Relaxed structures from a DFT study of Bi on Si's site next to C on Si's site in Si (Fd-3m)

They can include metastable forms, forms that only their symmetry keeps from distorting, and reference structures, such as a clean host or a free molecule. Many lattices were held, and may come from another functional. Learned potentials proposed many of the starting structures, and made any amorphous part.

A supercell with the defect (1 Bi, 1 C and 62 Si atoms, charge +1), relaxed in r2SCAN:
64
Lattice="10.8884 0 0 0 0 10.8885 0 -10.8885 0" pbc="T T T"
Si 0.543 -10.092 0.564
Si 3.518 -2.178 0.565
Si 6.141 -10.207 0.68
Si 3.403 -7.47 0.68
Si 8.831 -7.47 0.686
Si 6.139 -4.779 0.685
Si 0.677 -4.707 0.764
Si 8.904 -2.045 0.764
Si 4.792 -8.818 2.015
Si 2.039 -6.126 2.043
Si 7.511 -6.098 2.045
Si 7.485 -0.683 2.043
Si 10.166 -8.82 2.057
Si 4.79 -3.444 2.057
Bi 1.905 -0.816 2.177
Si 10.337 -3.274 2.267
Si 8.904 -10.292 3.403
Si 0.675 -7.485 3.407
Si 6.143 -7.467 3.416
Si 3.319 -4.707 3.404
Si 8.867 -4.743 3.432
Si 6.126 -2.047 3.406
Si 3.518 -10.093 3.54
C 0.51 -2.213 3.572
Si 1.816 -3.273 4.633
Si 10.338 -0.906 4.632
Si 7.519 -8.886 4.762
Si 2.025 -8.82 4.804
Si 4.725 -6.092 4.762
Si 10.193 -6.14 4.779
Si 7.471 -3.417 4.779
Si 4.791 -0.698 4.804
Si 0.679 -10.292 6.067
Si 6.141 -10.214 6.138
Si 3.396 -7.469 6.139
Si 8.839 -7.507 6.135
Si 6.103 -4.772 6.135
Si 0.652 -4.742 6.104
Si 8.868 -2.069 6.104
Si 3.318 -2.044 6.067
Si 10.212 -8.886 7.454
Si 4.771 -8.839 7.478
Si 2.037 -6.098 7.46
Si 7.481 -6.129 7.49
Si 4.724 -3.399 7.454
Si 10.194 -3.416 7.501
Si 2.04 -0.682 7.486
Si 7.513 -0.685 7.46
Si 3.405 -10.206 8.829
Si 8.833 -10.213 8.831
Si 0.667 -7.467 8.829
Si 6.122 -7.489 8.849
Si 3.397 -4.777 8.832
Si 6.143 -2.055 8.829
Si 0.677 -2.045 8.846
Si 8.838 -4.772 8.866
Si 2.069 -8.818 10.179
Si 7.491 -8.84 10.2
Si 4.77 -6.12 10.201
Si 10.208 -6.093 10.246
Si 2.026 -3.444 10.182
Si 7.517 -3.402 10.246
Si 4.792 -0.653 10.179
Si 10.166 -0.697 10.181

A supercell with the defect (1 Bi, 1 C and 62 Si atoms, charge +1), relaxed in HSE06:
64
Lattice="10.8884 0 0 0 0 10.8885 0 -10.8885 0" pbc="T T T"
Si 0.543 -10.097 0.569
Si 3.513 -2.178 0.569
Si 6.14 -10.208 0.68
Si 3.402 -7.47 0.681
Si 8.831 -7.471 0.686
Si 6.139 -4.779 0.686
Si 0.677 -4.706 0.765
Si 8.904 -2.045 0.765
Si 4.79 -8.82 2.016
Si 2.039 -6.125 2.043
Si 7.512 -6.098 2.045
Si 7.486 -0.683 2.043
Si 10.166 -8.821 2.058
Si 4.79 -3.445 2.058
Bi 1.902 -0.82 2.18
Si 10.342 -3.268 2.268
Si 8.904 -10.293 3.404
Si 0.675 -7.484 3.407
Si 6.142 -7.468 3.416
Si 3.318 -4.706 3.404
Si 8.87 -4.741 3.431
Si 6.126 -2.047 3.407
Si 3.512 -10.098 3.54
C 0.521 -2.201 3.562
Si 1.815 -3.268 4.629
Si 10.343 -0.907 4.628
Si 7.518 -8.886 4.761
Si 2.024 -8.82 4.805
Si 4.724 -6.092 4.761
Si 10.194 -6.139 4.778
Si 7.472 -3.417 4.778
Si 4.79 -0.698 4.804
Si 0.678 -10.293 6.067
Si 6.14 -10.215 6.139
Si 3.396 -7.47 6.139
Si 8.838 -7.507 6.134
Si 6.104 -4.772 6.134
Si 0.652 -4.74 6.101
Si 8.871 -2.069 6.101
Si 3.317 -2.044 6.067
Si 10.212 -8.886 7.454
Si 4.771 -8.84 7.478
Si 2.037 -6.097 7.459
Si 7.482 -6.129 7.49
Si 4.724 -3.399 7.454
Si 10.195 -3.416 7.5
Si 2.041 -0.681 7.486
Si 7.513 -0.685 7.459
Si 3.404 -10.207 8.831
Si 8.833 -10.213 8.832
Si 0.667 -7.468 8.829
Si 6.122 -7.489 8.849
Si 3.397 -4.778 8.832
Si 6.143 -2.055 8.829
Si 0.677 -2.046 8.846
Si 8.838 -4.772 8.867
Si 2.068 -8.82 10.181
Si 7.491 -8.84 10.2
Si 4.77 -6.12 10.2
Si 10.209 -6.093 10.247
Si 2.025 -3.444 10.182
Si 7.518 -3.402 10.247
Si 4.791 -0.654 10.181
Si 10.166 -0.698 10.181

A supercell with the defect (1 Bi, 1 C and 62 Si atoms, charge +1), relaxed in PBEsol:
64
Lattice="10.8884 0 0 0 0 10.8885 0 -10.8885 0" pbc="T T T"
Si 0.542 -10.091 0.562
Si 3.519 -2.178 0.564
Si 6.143 -10.206 0.678
Si 3.404 -7.467 0.679
Si 8.832 -7.471 0.685
Si 6.138 -4.779 0.685
Si 0.674 -4.704 0.769
Si 8.906 -2.047 0.769
Si 4.794 -8.817 2.012
Si 2.039 -6.126 2.043
Si 7.513 -6.097 2.044
Si 7.484 -0.683 2.043
Si 10.163 -8.821 2.06
Si 4.789 -3.447 2.06
Bi 1.9 -0.82 2.182
Si 10.344 -3.267 2.273
Si 8.907 -10.297 3.407
Si 0.675 -7.485 3.407
Si 6.144 -7.467 3.418
Si 3.314 -4.704 3.407
Si 8.87 -4.742 3.429
Si 6.126 -2.048 3.407
Si 3.52 -10.091 3.541
C 0.512 -2.21 3.571
Si 1.81 -3.267 4.627
Si 10.344 -0.912 4.627
Si 7.52 -8.889 4.761
Si 2.022 -8.821 4.807
Si 4.722 -6.091 4.761
Si 10.193 -6.14 4.779
Si 7.471 -3.418 4.779
Si 4.79 -0.701 4.806
Si 0.677 -10.297 6.064
Si 6.14 -10.214 6.137
Si 3.396 -7.47 6.138
Si 8.838 -7.508 6.135
Si 6.102 -4.772 6.135
Si 0.653 -4.74 6.101
Si 8.87 -2.068 6.102
Si 3.313 -2.046 6.064
Si 10.214 -8.889 7.452
Si 4.772 -8.839 7.476
Si 2.038 -6.096 7.459
Si 7.481 -6.129 7.49
Si 4.722 -3.397 7.452
Si 10.194 -3.416 7.501
Si 2.04 -0.682 7.488
Si 7.514 -0.684 7.458
Si 3.405 -10.205 8.828
Si 8.835 -10.212 8.831
Si 0.666 -7.466 8.828
Si 6.122 -7.489 8.849
Si 3.398 -4.776 8.832
Si 6.145 -2.056 8.828
Si 0.677 -2.046 8.847
Si 8.837 -4.773 8.868
Si 2.071 -8.817 10.178
Si 7.493 -8.84 10.199
Si 4.771 -6.119 10.199
Si 10.209 -6.092 10.249
Si 2.023 -3.446 10.183
Si 7.518 -3.401 10.249
Si 4.794 -0.651 10.177
Si 10.164 -0.7 10.182

A supercell with the defect (1 Bi, 1 C and 62 Si atoms, charge +1), relaxed in RPBE:
64
Lattice="10.8884 0 0 0 0 10.8885 0 -10.8885 0" pbc="T T T"
Si 0.539 -10.086 0.558
Si 3.524 -2.181 0.56
Si 6.142 -10.207 0.679
Si 3.403 -7.468 0.68
Si 8.831 -7.47 0.685
Si 6.139 -4.779 0.685
Si 0.674 -4.706 0.766
Si 8.904 -2.048 0.766
Si 4.794 -8.817 2.013
Si 2.039 -6.125 2.044
Si 7.511 -6.099 2.045
Si 7.485 -0.683 2.044
Si 10.164 -8.82 2.059
Si 4.79 -3.446 2.06
Bi 1.905 -0.816 2.177
Si 10.337 -3.274 2.267
Si 8.905 -10.293 3.407
Si 0.675 -7.484 3.407
Si 6.144 -7.467 3.417
Si 3.317 -4.705 3.408
Si 8.867 -4.744 3.429
Si 6.127 -2.047 3.407
Si 3.523 -10.088 3.543
C 0.508 -2.215 3.575
Si 1.816 -3.273 4.634
Si 10.338 -0.907 4.633
Si 7.519 -8.887 4.76
Si 2.022 -8.82 4.807
Si 4.724 -6.092 4.76
Si 10.193 -6.14 4.778
Si 7.471 -3.417 4.779
Si 4.79 -0.7 4.807
Si 0.676 -10.294 6.066
Si 6.141 -10.214 6.138
Si 3.397 -7.469 6.138
Si 8.838 -7.507 6.135
Si 6.103 -4.772 6.135
Si 0.654 -4.743 6.104
Si 8.868 -2.068 6.104
Si 3.316 -2.046 6.066
Si 10.214 -8.887 7.453
Si 4.772 -8.839 7.477
Si 2.037 -6.098 7.46
Si 7.482 -6.129 7.49
Si 4.723 -3.397 7.454
Si 10.195 -3.416 7.501
Si 2.04 -0.682 7.487
Si 7.513 -0.685 7.46
Si 3.405 -10.205 8.828
Si 8.834 -10.212 8.831
Si 0.666 -7.466 8.828
Si 6.122 -7.489 8.849
Si 3.398 -4.777 8.831
Si 6.144 -2.056 8.828
Si 0.677 -2.046 8.846
Si 8.838 -4.772 8.867
Si 2.071 -8.816 10.177
Si 7.492 -8.84 10.2
Si 4.771 -6.119 10.2
Si 10.21 -6.093 10.247
Si 2.023 -3.447 10.182
Si 7.517 -3.4 10.248
Si 4.794 -0.652 10.177
Si 10.164 -0.7 10.181
